Relaxed structures from a DFT study of the reaction Hf-O + H2O → Hf-OH + H-O of one molecule with one Hf-O bond in amorphous HfSiO4

They can include metastable forms, forms that only their symmetry keeps from distorting, and reference structures, such as a clean host or a free molecule. Many lattices were held, and may come from another functional. Learned potentials proposed many of the starting structures, and made any amorphous part.

A cell of the film with the gas or its products, at a minimum along the reaction's path (2 H, 18 Hf, 73 O and 18 Si atoms), relaxed in r2SCAN+rVV10:
111
Lattice="11.5174 -0.1137 0.3405 -0.1137 11.4599 0.1998 0.3405 0.1998 11.2879" pbc="T T T"
O 0.67 8.451 1.032
Hf 1.274 1.591 1.231
O 4.338 11.394 1.237
O 8.562 2.307 1.337
O 9.582 9 1.285
O 0.95 3.538 1.395
O 8.257 11.345 1.373
O 11.167 0.437 1.489
Si 8.491 3.968 1.487
Si 10.693 7.793 1.488
O 10 4.328 1.936
O 7.261 7.133 1.865
O 3.497 9.113 2.136
O 2.468 6.274 2.198
Hf 7.706 9.3 2.29
Hf 1.898 8.156 2.529
Si 4.413 10.374 2.485
Hf 9.682 0.628 2.741
O 7.476 4.25 2.736
O 5.926 9.921 2.736
Si 11.277 3.748 2.766
O 2.08 1.067 2.9
O 10.497 7.109 2.946
O 4.935 6.294 3.29
O 10.933 2.313 3.501
Si 3.379 5.906 3.473
Hf 6.865 6.242 3.683
O 0.993 9.409 3.777
O 8.311 10.671 3.792
O 11.472 4.875 3.91
O 3.969 11.096 3.866
O 7.762 8.165 4.1
Si 2.937 0.656 4.188
O 8.678 1.684 4.23
O 2.997 4.56 4.236
Si 10.387 6.066 4.217
O 8.842 5.567 4.386
O 2.811 7.196 4.45
O 10.838 11.359 4.672
Hf 7.864 3.583 4.796
O 3.622 1.889 4.937
O 6.266 4.734 4.921
Si 0.457 10.39 4.899
Hf 7.319 0.216 5.031
O 6.521 2.086 5.281
O 1.758 11.325 5.45
O 10.902 6.755 5.558
Hf 10.575 1.617 5.66
Si 7.582 8.309 5.726
O 0.87 2.362 5.834
O 3.961 9.046 5.827
O 9.74 3.514 5.865
Hf 2.537 3.59 5.901
O 6.715 6.977 5.952
Si 3.169 7.636 5.975
O 6.568 9.583 6.053
O 5.223 11.461 6.272
O 8.686 0.216 6.366
O 11.357 9.427 6.485
O 4.517 3.906 6.643
O 8.858 8.591 6.628
Hf 5.006 1.948 6.686
Si 5.035 9.906 6.668
O 1.768 7.696 6.796
O 7.695 4.271 6.916
Hf 5.831 5.376 6.896
O 4.052 6.596 6.874
O 1.83 4.916 7.093
O 11.057 0.343 7.21
Si 9.259 4.124 7.339
Hf 11.28 7.449 7.346
O 3.09 1.949 7.392
Hf 1.464 0.855 7.499
Hf 9.65 10.248 7.612
O 9.801 5.517 7.98
O 6.353 2.049 8.142
O 9.734 2.85 8.244
O 4.684 9.76 8.221
O 2.15 10.619 8.37
Hf 2.379 6.253 8.483
O 0.385 6.534 8.778
O 10.509 8.672 8.8
O 0.575 1.956 8.88
O 5.965 5.383 8.893
Si 3.243 9.633 9.077
O 2.935 8.069 9.18
O 8.797 10.45 9.357
Si 10.678 2.514 9.564
Si 5.999 1.923 9.7
O 3.466 5.192 9.731
O 5.026 0.643 9.778
O 8.506 7.181 9.985
Si 4.991 4.796 10.091
Hf 10.167 5.765 10.058
O 5.151 3.189 10.205
O 10.809 3.927 10.335
O 9.841 1.431 10.429
H 4.696 7.931 10.445
Hf 9.35 8.943 10.474
O 3.452 10.143 10.607
O 7.243 1.667 10.705
O 5.63 8.047 10.674
Si 3.995 0.154 10.909
O 2.741 1.147 11.065
H 6.651 9.275 11.091
Hf 6.98 6.752 11.32
Si 8.61 1.349 11.449
O 8.499 5.03 11.442
O 5.58 5.397 11.473
O 10.663 7.135 11.458
O 7.56 9.282 11.5

A cell of the film after the reaction (2 H, 18 Hf, 73 O and 18 Si atoms), relaxed in r2SCAN+rVV10:
111
Lattice="11.5174 -0.1137 0.3405 -0.1137 11.4599 0.1998 0.3405 0.1998 11.2879" pbc="T T T"
O 0.672 8.449 1.023
Hf 1.273 1.583 1.229
O 4.347 11.389 1.231
O 8.56 2.306 1.34
O 9.586 9.003 1.286
O 0.95 3.532 1.391
O 8.258 11.346 1.375
O 11.166 0.432 1.491
Si 8.492 3.966 1.488
Si 10.694 7.794 1.484
O 10.002 4.327 1.933
O 7.281 7.126 1.862
O 3.475 9.124 2.138
O 2.473 6.274 2.192
Hf 7.708 9.302 2.288
Hf 1.888 8.151 2.53
Si 4.412 10.371 2.482
Hf 9.681 0.629 2.743
O 7.477 4.249 2.735
O 5.919 9.895 2.728
Si 11.279 3.745 2.762
O 2.084 1.063 2.897
O 10.508 7.107 2.943
O 4.941 6.3 3.28
O 10.933 2.312 3.498
Si 3.386 5.908 3.466
Hf 6.87 6.245 3.682
O 0.983 9.405 3.779
O 8.301 10.676 3.792
O 11.475 4.873 3.907
O 3.98 11.103 3.863
O 7.768 8.165 4.097
Si 2.941 0.655 4.186
O 8.68 1.686 4.235
O 3.008 4.563 4.232
Si 10.391 6.064 4.214
O 8.845 5.566 4.381
O 2.812 7.195 4.444
O 10.837 11.359 4.674
Hf 7.863 3.585 4.796
O 3.622 1.888 4.937
O 6.267 4.738 4.919
Si 0.456 10.39 4.901
Hf 7.319 0.219 5.037
O 6.52 2.089 5.281
O 1.761 11.322 5.446
O 10.902 6.754 5.556
Hf 10.576 1.619 5.66
Si 7.582 8.313 5.721
O 0.872 2.364 5.83
O 3.957 9.05 5.819
O 9.741 3.517 5.863
Hf 2.539 3.593 5.896
O 6.717 6.98 5.948
Si 3.167 7.637 5.97
O 6.564 9.586 6.043
O 5.221 11.464 6.276
O 8.685 0.216 6.372
O 11.36 9.429 6.492
O 4.519 3.909 6.641
O 8.855 8.6 6.626
Hf 5.006 1.951 6.687
Si 5.033 9.907 6.662
O 1.767 7.696 6.79
O 7.695 4.274 6.914
Hf 5.831 5.381 6.894
O 4.053 6.598 6.868
O 1.829 4.919 7.085
O 11.061 0.346 7.208
Si 9.259 4.127 7.337
Hf 11.279 7.448 7.344
O 3.088 1.958 7.392
Hf 1.466 0.859 7.499
Hf 9.653 10.249 7.615
O 9.798 5.521 7.977
O 6.355 2.05 8.141
O 9.735 2.853 8.242
O 4.686 9.748 8.215
O 2.158 10.626 8.37
Hf 2.379 6.252 8.479
O 0.385 6.531 8.776
O 10.498 8.66 8.798
O 0.574 1.957 8.88
O 5.961 5.385 8.893
Si 3.246 9.628 9.072
O 2.924 8.068 9.174
O 8.812 10.459 9.364
Si 10.677 2.517 9.563
Si 5.998 1.921 9.699
O 3.461 5.187 9.729
O 5.024 0.642 9.771
O 8.495 7.179 9.986
Si 4.987 4.794 10.088
Hf 10.165 5.767 10.054
O 5.149 3.187 10.201
O 10.81 3.932 10.332
O 9.84 1.438 10.43
H 4.682 7.946 10.549
Hf 9.346 8.941 10.477
O 3.461 10.134 10.604
O 7.24 1.665 10.707
O 5.627 8.053 10.73
O 2.741 1.133 11.066
H 6.642 9.259 11.117
Si 3.885 11.606 11.106
Hf 6.983 6.737 11.329
Si 8.609 1.349 11.45
O 8.499 5.024 11.44
O 5.574 5.391 11.473
O 10.655 7.138 11.454
O 7.564 9.296 11.502

A cell of the film with the gas or its products, at a minimum along the reaction's path (2 H, 18 Hf, 73 O and 18 Si atoms), relaxed in r2SCAN+rVV10:
111
Lattice="11.2157 -0.1662 -0.1465 -0.1664 11.2739 -0.4924 -0.1392 -0.4889 11.7162" pbc="T T T"
O 2.591 9.551 -0.307
O 6.864 9.167 -0.196
Si 8.088 10.313 -0.188
Si 9.143 3.13 -0.108
O -0.062 6.574 -0.049
O 8.512 7.027 0.057
Si 2.209 2.204 0.259
O 7.625 3.547 0.326
O 5.731 5.155 0.314
O 1.121 3.366 0.354
Hf 6.124 7.287 0.357
O 9.488 9.898 0.424
O 7.659 0.363 0.99
Hf 0.107 4.888 1.026
O 0.879 8.655 1.129
O 4.651 8.127 1.206
O 9.883 2.972 1.326
Hf 2.953 9.101 1.631
Si 8.718 6.962 1.674
Hf 5.879 0.693 1.796
O 2.483 1.716 1.8
Hf 10.797 9.754 1.886
O 3.931 10.989 1.912
O 5.738 2.588 1.953
O 1.575 5.738 2.013
O 9.709 5.705 2.085
O 7.17 6.534 2.079
Hf 6.29 4.43 2.329
O 10.946 0.533 2.523
O 9.359 8.203 2.52
O 1.637 10.576 2.572
Si 2.806 0.612 2.9
Hf 10.137 2.127 3.182
O 2.625 7.925 3.18
Si 1.8 6.581 3.361
O 10.887 4.092 3.485
O 4.802 4.771 3.484
O 6.374 0.294 3.678
O 7.668 4.11 3.722
Si 10.297 5.558 3.669
O 0.265 6.907 3.933
O 10.76 9.804 3.984
O 8.739 1.253 4.188
O 2.728 1.166 4.404
O 2.499 5.65 4.484
H 1.47 2.216 4.591
O 9.292 6.213 4.722
Si 7.276 0.931 4.834
O 0.491 2.196 4.846
Si 4.046 5.323 4.793
Hf 9.809 8.188 4.806
O 8.001 8.777 5.081
O 4.868 6.675 5.172
Hf 1.315 -0.155 5.262
Si 7.548 3.748 5.312
O 6.72 2.352 5.411
O 1.988 9.572 5.498
H 0.401 2.725 5.667
O 9.091 3.527 5.828
O 5.473 9.192 5.867
O 3.962 4.258 6.011
Si 7.032 9.668 6.01
O 7.362 -0.057 6.122
O 6.876 4.801 6.335
Si 4.859 7.772 6.335
O 10.469 8.729 6.692
O 0.715 6.757 6.796
O 1.103 0.844 6.903
O 3.415 7.767 7.06
Hf 1.475 8.614 7.127
Si 9.68 3.658 7.333
O 0.062 4.161 7.258
Si 3.6 4.175 7.584
O 5.836 7.278 7.579
O 7.502 9.398 7.561
Si 0.792 5.529 7.812
O 3.066 2.758 8.018
O 2.427 5.292 8.02
O 9.378 2.242 8.055
O 8.991 4.895 8.15
Hf 6.854 5.54 8.159
O 1.756 10.381 8.193
O 4.794 4.943 8.415
Hf 9.466 9.157 8.454
Hf 1.93 1.208 8.63
O 10.171 -0.253 8.857
O 8.075 7.142 8.963
Hf 3.736 6.832 9.121
O 2.025 8.125 9.086
Si 10.097 1.322 9.2
O 3.904 0.628 9.345
O 0.193 5.868 9.269
Hf 6.509 8.539 9.299
O 4.552 8.942 9.294
O 0.369 2.084 9.457
O 10.47 7.991 9.752
Hf 2.954 10.106 9.801
O 7.211 4.554 9.891
O 8.041 9.852 9.892
Hf 9.523 5.893 10.036
O 5.64 6.757 10.069
O 5.716 2.428 10.271
Si 4.516 1.409 10.634
O 9.184 1.436 10.57
O 2.765 6.365 10.728
Hf 1.062 7.46 10.85
O 1.846 0.428 11
Si 6.403 3.704 10.975
O 9.689 3.974 10.982
O 3.428 2.387 11.353
O 4.798 0.105 11.591

A cell of the film after the reaction (2 H, 18 Hf, 73 O and 18 Si atoms), relaxed in r2SCAN+rVV10:
111
Lattice="11.2157 -0.1662 -0.1465 -0.1664 11.2739 -0.4924 -0.1392 -0.4889 11.7162" pbc="T T T"
O 2.663 9.461 -0.304
O 11.108 6.458 -0.169
O 6.781 9.186 -0.186
Si 8.067 10.26 -0.188
Si 9.15 3.151 -0.125
O 8.455 6.988 0.073
O 7.621 3.544 0.286
O 5.717 5.156 0.309
Si 2.249 2.227 0.388
O 1.147 3.379 0.409
Hf 6.085 7.284 0.362
O 9.419 9.672 0.372
O 7.742 0.33 1.035
Hf 0.086 4.907 1.01
O 0.894 8.733 1.129
O 9.899 3.041 1.306
O 4.597 8.062 1.262
Si 8.685 6.923 1.691
Hf 2.948 9.117 1.653
Hf 5.942 0.691 1.762
Hf 10.717 9.733 1.844
O 3.944 10.997 1.804
O 2.577 1.903 1.988
O 5.776 2.58 1.97
O 1.52 5.766 2.043
O 9.684 5.67 2.115
O 7.13 6.517 2.095
O 10.759 0.432 2.224
Hf 6.261 4.446 2.341
O 9.314 8.168 2.541
O 1.655 10.742 2.653
Si 2.918 0.657 2.902
Hf 10.143 2.031 3.108
O 2.523 7.982 3.214
Si 1.734 6.611 3.39
O 4.74 4.778 3.466
O 10.804 4.019 3.604
O 6.292 0.276 3.681
Si 10.241 5.498 3.719
O 7.602 4.15 3.755
O 0.198 6.877 3.973
O 10.703 9.818 3.953
O 8.671 1.262 4.112
O 3.133 1.02 4.502
O 0.474 1.82 4.519
O 2.465 5.695 4.502
O 9.235 6.201 4.748
Si 7.238 0.929 4.799
Si 4.011 5.353 4.779
Hf 9.766 8.171 4.793
H 3.533 1.825 4.869
O 7.958 8.76 5.086
Hf 1.22 -0.115 5.212
H 0.641 2.516 5.175
O 4.839 6.691 5.181
Si 7.5 3.742 5.331
O 6.657 2.343 5.382
O 1.895 9.619 5.526
O 5.431 9.219 5.848
O 9.019 3.502 5.875
O 3.93 4.247 5.973
Si 6.998 9.678 5.997
O 7.351 -0.054 6.091
Si 4.814 7.805 6.332
O 6.814 4.79 6.351
O 10.414 8.749 6.68
O 1.188 0.973 6.815
O 0.673 6.803 6.825
O 3.368 7.809 7.053
Hf 1.411 8.664 7.145
Si 9.669 3.676 7.344
O 0.037 4.202 7.276
Si 3.591 4.224 7.562
O 5.796 7.317 7.577
O 7.448 9.427 7.557
Si 0.764 5.56 7.821
O 3.13 2.789 8.011
O 2.405 5.32 7.988
O 9.417 2.276 8.114
O 8.971 4.93 8.148
Hf 6.836 5.576 8.149
O 1.677 10.448 8.239
O 4.772 5.006 8.381
Hf 9.411 9.15 8.445
Hf 1.95 1.255 8.553
O 10.118 -0.26 8.836
O 8.04 7.179 8.962
Hf 3.702 6.873 9.105
O 1.987 8.172 9.097
Si 10.108 1.303 9.224
O 0.191 5.882 9.296
Hf 6.447 8.575 9.295
O 4.503 8.995 9.276
O 3.838 0.653 9.391
O 0.412 1.986 9.516
O 10.445 7.99 9.728
Hf 2.89 10.136 9.844
O 7.181 4.592 9.879
O 7.996 9.857 9.896
Hf 9.498 5.929 10.03
O 5.587 6.793 10.074
O 5.683 2.467 10.233
O 9.205 1.425 10.595
Si 4.514 1.433 10.651
O 2.721 6.334 10.683
Hf 1.054 7.459 10.848
O 9.694 3.989 10.943
Si 6.392 3.72 10.958
O 1.909 0.344 11.304
O 3.446 2.39 11.419
O 4.887 0.134 11.571

A cell of the film after the reaction (2 H, 18 Hf, 73 O and 18 Si atoms), relaxed in r2SCAN+rVV10:
111
Lattice="11.2157 -0.1662 -0.1465 -0.1664 11.2739 -0.4924 -0.1392 -0.4889 11.7162" pbc="T T T"
O 2.564 9.435 -0.283
O 11.087 6.403 -0.155
Si 8.022 10.248 -0.153
O 4.968 0.59 -0.087
O 6.803 9.114 -0.131
Si 9.132 3.13 -0.039
O 8.467 6.96 0.093
O 7.595 3.505 0.338
Si 2.217 2.185 0.424
O 1.094 3.327 0.439
O 5.702 5.111 0.372
Hf 6.048 7.245 0.412
O 9.46 9.812 0.36
Hf 0.082 4.889 1.032
O 7.646 0.283 1.094
O 0.825 8.618 1.165
H 10.348 0.745 1.255
O 4.558 8.058 1.261
O 9.852 3.058 1.422
Si 8.69 6.906 1.706
Hf 2.888 9.101 1.663
Hf 5.846 0.653 1.843
Hf 10.735 9.693 1.863
O 3.861 10.952 1.855
O 2.558 1.866 2.004
O 5.761 2.553 2.017
O 1.474 5.722 2.12
O 7.145 6.485 2.126
O 10.583 0.586 2.183
O 9.708 5.678 2.167
Hf 6.289 4.395 2.384
O 9.315 8.185 2.509
O 1.481 10.718 2.476
Si 2.822 0.624 2.973
O 2.522 7.96 3.23
Hf 9.945 2.233 3.343
Si 1.728 6.6 3.443
O 4.805 4.775 3.528
O 6.205 0.241 3.758
O 7.702 4.033 3.771
O 10.718 4.078 3.81
Si 10.216 5.584 3.792
O 10.675 9.882 3.915
O 0.203 6.911 4.037
O 8.562 1.207 4.209
O 2.941 0.899 4.536
O 2.476 5.671 4.527
O 0.289 1.768 4.558
Si 4.021 5.33 4.822
O 9.176 6.314 4.757
Hf 9.737 8.282 4.808
Si 7.108 0.919 4.891
O 7.933 8.888 5.074
Hf 1.301 -0.079 5.238
H 0.652 2.44 5.16
O 4.827 6.689 5.209
O 6.574 2.365 5.429
Si 7.482 3.711 5.374
O 1.785 9.524 5.513
O 8.988 3.41 5.947
O 5.393 9.197 5.909
O 3.945 4.263 6.033
Si 6.941 9.697 6.054
O 7.211 -0.01 6.221
O 6.832 4.815 6.354
Si 4.778 7.781 6.375
O 10.361 8.738 6.718
O 1.102 0.944 6.868
O 0.624 6.757 6.868
O 3.329 7.781 7.087
Hf 1.363 8.623 7.162
O 0.005 4.147 7.336
Si 9.642 3.615 7.419
Si 3.573 4.192 7.6
O 5.745 7.28 7.631
O 7.419 9.376 7.592
Si 0.736 5.513 7.858
O 2.38 5.288 8.025
O 3.101 2.767 8.06
O 9.376 2.242 8.238
O 8.935 4.882 8.19
Hf 6.801 5.54 8.186
O 1.656 10.41 8.25
O 4.751 4.965 8.438
Hf 9.368 9.119 8.488
Hf 1.931 1.229 8.571
O 10.098 -0.297 8.933
O 7.998 7.136 8.998
Hf 3.67 6.839 9.138
O 1.951 8.129 9.123
Si 10.11 1.266 9.319
O 0.162 5.839 9.332
Hf 6.407 8.53 9.342
O 4.465 8.953 9.34
O 3.813 0.609 9.428
O 0.409 1.96 9.564
O 10.395 7.941 9.76
O 7.149 4.553 9.923
O 7.928 9.842 9.929
Hf 2.839 10.104 9.868
Hf 9.465 5.888 10.056
O 5.553 6.754 10.128
O 5.659 2.42 10.29
Si 4.476 1.392 10.692
O 9.267 1.363 10.745
O 2.693 6.295 10.72
Hf 1.021 7.411 10.861
Si 6.363 3.679 11.003
O 9.66 3.947 10.992
O 1.853 0.306 11.33
O 3.397 2.36 11.43

A cell of the film after the gas was taken out (18 Hf, 72 O and 18 Si atoms), relaxed in r2SCAN+rVV10:
108
Lattice="11.2157 -0.1662 -0.1465 -0.1664 11.2739 -0.4924 -0.1392 -0.4889 11.7162" pbc="T T T"
O 2.509 9.497 -0.398
Si 8.078 10.325 -0.154
O -0.026 6.491 -0.142
O 6.959 9.078 -0.15
Si 9.189 3.073 -0.012
O 8.539 6.89 0.021
Si 2.235 2.2 0.239
O 1.128 3.353 0.29
O 7.646 3.49 0.343
O 5.747 5.094 0.297
Hf 6.108 7.232 0.323
O 9.547 10.145 0.47
O 7.551 0.32 1.018
Hf 0.155 4.874 0.98
O 4.604 8.082 1.107
O 0.892 8.449 1.08
O 9.921 2.948 1.45
Hf 2.921 9.087 1.524
Si 8.721 6.818 1.633
Hf 5.774 0.67 1.795
O 2.558 1.833 1.804
Hf 10.799 9.474 1.802
O 3.814 10.939 1.787
O 5.703 2.571 1.943
O 7.175 6.437 2.046
O 9.762 5.62 2.132
O 1.538 5.713 2.081
O 1.395 10.697 2.206
Hf 6.297 4.384 2.312
O 9.337 8.109 2.385
Si 2.715 0.604 2.808
O 2.611 7.992 3.135
O 4.815 4.814 3.44
Si 1.798 6.646 3.367
Hf 9.879 2.467 3.488
O 6.117 0.259 3.717
O 7.717 4.028 3.72
Si 10.309 5.659 3.755
O 10.612 9.849 3.787
O 0.044 1.394 3.853
O 10.863 4.187 3.895
O 0.262 7.015 3.914
O 8.48 1.231 4.06
O 2.795 0.928 4.362
O 2.528 5.761 4.497
O 9.249 6.353 4.715
Si 7.077 0.926 4.81
Si 4.067 5.371 4.753
Hf 9.844 8.304 4.838
Hf 1.103 0.129 5.092
O 4.925 6.7 5.139
O 8.031 8.9 5.069
Si 7.477 3.701 5.321
O 1.581 9.627 5.321
O 6.555 2.372 5.39
O 9.025 3.364 5.824
O 5.491 9.219 5.838
O 4 4.29 5.95
Si 7.031 9.727 6.018
O 7.267 0.012 6.146
O 6.884 4.814 6.316
Si 4.873 7.807 6.29
O 0.673 6.812 6.7
O 10.412 8.763 6.731
O 0.98 1.083 6.762
O 3.401 7.86 6.951
Hf 1.451 8.687 6.984
O 0.025 4.202 7.221
Si 9.686 3.608 7.316
Si 3.592 4.225 7.508
O 5.796 7.3 7.577
O 7.482 9.421 7.575
Si 0.764 5.576 7.705
O 2.409 5.346 7.896
O 3.107 2.803 7.963
O 9.416 2.238 8.136
O 8.961 4.851 8.11
O 1.749 10.45 8.062
Hf 6.836 5.541 8.153
Hf 1.931 1.265 8.444
O 4.773 4.987 8.361
Hf 9.444 9.153 8.489
O 10.183 -0.27 8.902
O 8.055 7.123 8.947
Hf 3.727 6.884 9.024
O 1.995 8.167 8.995
O 0.178 5.919 9.176
O 3.869 0.632 9.29
Si 10.151 1.301 9.259
Hf 6.491 8.539 9.305
O 4.534 8.955 9.302
O 0.441 2.033 9.462
Hf 2.879 10.128 9.735
O 10.413 7.972 9.798
O 7.209 4.526 9.875
O 8.015 9.854 9.926
Hf 9.514 5.827 9.993
O 5.628 6.753 10.046
O 5.747 2.378 10.251
Si 4.506 1.392 10.58
O 2.765 6.33 10.602
O 9.291 1.382 10.671
Hf 1.065 7.408 10.728
Si 6.436 3.645 10.964
O 9.682 3.917 11.022
O 1.861 0.353 11.096
O 3.423 2.388 11.276
O 4.772 0.094 11.547

A cell of the film with the gas or its products, at a minimum along the reaction's path (2 H, 18 Hf, 73 O and 18 Si atoms), relaxed in r2SCAN+rVV10:
111
Lattice="11.5174 -0.1137 0.3405 -0.1137 11.4599 0.1998 0.3405 0.1998 11.2879" pbc="T T T"
O 0.654 8.416 0.921
O 4.483 -0.021 1.017
O 9.59 9.005 1.233
O 8.199 11.226 1.24
Hf 1.203 1.503 1.28
O 8.55 2.196 1.345
O 0.953 3.474 1.371
Si 10.675 7.782 1.431
O 11.099 0.339 1.501
Si 8.479 3.864 1.522
O 9.991 4.243 1.921
O 7.5 6.981 1.931
O 3.316 9.251 2.106
O 2.465 6.28 2.154
Hf 7.656 9.216 2.165
Si 4.395 10.377 2.437
Hf 1.825 8.139 2.471
O 5.833 9.697 2.563
Hf 9.59 0.589 2.703
Si 11.287 3.696 2.743
O 7.468 4.131 2.765
O 2.125 0.985 2.889
O 10.562 7.073 2.885
O 4.974 6.239 3.145
Si 3.413 5.917 3.402
O 10.964 2.243 3.46
Hf 6.873 6.221 3.704
O 8.133 10.722 3.698
O 0.922 9.34 3.764
O 11.473 4.831 3.879
O 4.101 11.129 3.86
O 7.823 8.211 4.005
Si 2.991 0.625 4.186
O 8.689 1.68 4.238
O 3.013 4.585 4.185
Si 10.402 6.044 4.162
O 8.864 5.539 4.338
O 2.909 7.233 4.381
O 10.802 11.304 4.651
Hf 7.873 3.579 4.814
O 6.268 4.72 4.935
Si 0.445 10.358 4.876
Hf 7.285 0.243 5.05
O 3.624 1.877 4.951
O 6.541 2.112 5.367
O 1.773 11.276 5.407
O 10.911 6.767 5.484
Hf 10.596 1.582 5.609
Si 7.547 8.363 5.613
O 6.668 7.004 5.683
O 0.887 2.344 5.79
O 3.908 9.129 5.836
O 9.769 3.478 5.851
Hf 2.543 3.623 5.853
Si 3.176 7.681 5.918
O 6.506 9.625 5.918
O 5.336 0.061 6.192
O 8.674 0.181 6.36
O 8.803 8.641 6.543
O 11.357 9.412 6.487
O 4.505 3.991 6.6
O 1.765 7.7 6.711
Si 5.03 9.945 6.655
Hf 4.998 2.044 6.754
O 4.061 6.656 6.838
O 7.766 4.398 6.88
Hf 5.858 5.484 6.884
O 1.792 4.961 7.013
O 11.065 0.328 7.179
Si 9.313 4.154 7.295
Hf 11.293 7.416 7.284
O 3.062 2.038 7.395
Hf 1.479 0.876 7.461
Hf 9.653 10.22 7.587
O 9.948 5.535 7.881
O 6.533 7.604 8.095
O 4.767 9.689 8.226
O 6.25 2.301 8.259
O 9.703 2.907 8.267
Hf 2.426 6.267 8.409
O 2.254 10.677 8.35
H 5.897 8.171 8.571
H 7.307 7.407 8.674
O 10.423 8.572 8.735
O 0.557 1.949 8.838
O 5.968 5.141 8.826
O 0.451 6.557 8.78
O 2.909 8.091 9.104
Si 3.291 9.634 9.064
O 8.812 10.44 9.359
Si 10.671 2.514 9.547
O 3.448 5.155 9.656
O 4.892 0.859 9.782
Si 5.93 2.094 9.818
O 8.534 7.016 9.831
Hf 10.286 5.754 9.967
Si 4.982 4.9 10.085
O 10.842 3.917 10.339
O 9.826 1.433 10.401
Hf 9.28 8.904 10.45
O 5.243 3.359 10.567
O 3.585 10.135 10.577
O 7.214 1.652 10.695
Si 3.979 0.172 10.913
O 2.632 1.024 11.112
O 5.482 5.939 11.243
Si 8.583 1.282 11.394
Hf 7.267 6.686 11.403
O 10.562 7.1 11.437
O 7.503 8.793 11.402
O 8.444 4.938 11.488

A cell of the film with the gas or its products, at a minimum along the reaction's path (2 H, 18 Hf, 73 O and 18 Si atoms), relaxed in r2SCAN+rVV10:
111
Lattice="11.5174 -0.1137 0.3405 -0.1137 11.4599 0.1998 0.3405 0.1998 11.2879" pbc="T T T"
O 0.728 8.404 0.934
Hf 1.262 1.547 1.177
O 8.57 2.281 1.244
O 8.254 11.298 1.242
O 4.388 11.386 1.163
O 0.968 3.504 1.307
O 9.666 9.026 1.262
O 11.171 0.374 1.403
Si 8.503 3.946 1.422
Si 10.738 7.789 1.428
O 10.018 4.297 1.86
O 7.369 7.026 1.857
O 3.51 9.109 2.036
O 2.513 6.248 2.125
Hf 7.715 9.211 2.161
Si 4.449 10.35 2.405
Hf 1.931 8.127 2.452
Hf 9.676 0.576 2.637
Si 11.297 3.711 2.681
O 7.504 4.194 2.688
O 5.946 9.855 2.654
O 2.1 1.02 2.828
O 10.566 7.075 2.876
O 4.97 6.277 3.238
O 10.965 2.261 3.395
Si 3.414 5.886 3.407
Hf 6.899 6.206 3.654
O 1.016 9.371 3.701
O 8.303 10.648 3.682
O 11.497 4.825 3.838
O 4.004 11.07 3.79
O 7.795 8.139 4.034
Si 2.961 0.619 4.115
Si 10.429 6.034 4.144
O 8.714 1.648 4.152
O 3.021 4.544 4.169
O 8.884 5.535 4.32
O 2.837 7.179 4.379
O 10.857 11.315 4.585
Hf 7.904 3.545 4.727
Si 0.476 10.352 4.82
Hf 7.346 0.182 4.944
O 3.637 1.861 4.859
O 6.295 4.683 4.858
O 6.56 2.056 5.22
O 1.78 11.285 5.374
O 10.948 6.729 5.481
Hf 10.594 1.566 5.564
Si 7.605 8.286 5.652
O 0.89 2.321 5.752
O 9.778 3.468 5.793
Hf 2.548 3.563 5.82
O 3.97 9.035 5.769
O 6.734 6.95 5.876
Si 3.188 7.617 5.905
O 6.584 9.556 5.977
O 5.25 11.447 6.198
O 8.709 0.17 6.283
O 11.374 9.399 6.411
Hf 5.024 1.936 6.606
O 4.519 3.888 6.551
O 8.87 8.565 6.571
Si 5.059 9.894 6.586
O 1.794 7.676 6.738
O 7.748 4.28 6.835
Hf 5.856 5.34 6.813
O 4.075 6.576 6.798
O 1.843 4.881 7.032
O 11.071 0.318 7.137
O 3.106 1.923 7.313
Si 9.309 4.118 7.257
Hf 11.291 7.427 7.277
Hf 1.472 0.844 7.422
Hf 9.671 10.215 7.564
O 9.886 5.507 7.881
O 6.322 2.145 8.089
O 4.717 9.768 8.148
O 9.743 2.854 8.191
O 2.154 10.597 8.311
Hf 2.408 6.228 8.395
O 0.433 6.537 8.733
O 10.52 8.646 8.726
O 0.601 1.966 8.791
O 5.993 5.36 8.795
Si 3.264 9.631 8.994
O 3.032 8.049 9.114
O 8.824 10.447 9.314
Si 10.701 2.514 9.494
O 5.011 0.725 9.71
Si 6.009 1.99 9.653
O 3.507 5.199 9.655
O 8.572 7.132 9.851
Si 5.042 4.857 10.04
Hf 10.218 5.771 9.982
H 4.67 7.808 9.993
H 5.745 8.964 10.223
O 5.243 3.264 10.267
O 10.824 3.922 10.277
O 5.6 8.006 10.262
O 9.886 1.415 10.354
Hf 9.356 8.945 10.45
O 3.557 10.135 10.514
O 7.282 1.656 10.588
Si 4.027 0.161 10.847
O 2.733 1.091 11.018
Si 8.633 1.323 11.347
Hf 7.135 6.832 11.267
O 8.501 5.056 11.403
O 5.592 5.614 11.358
O 10.653 7.141 11.404
O 7.606 8.979 11.447
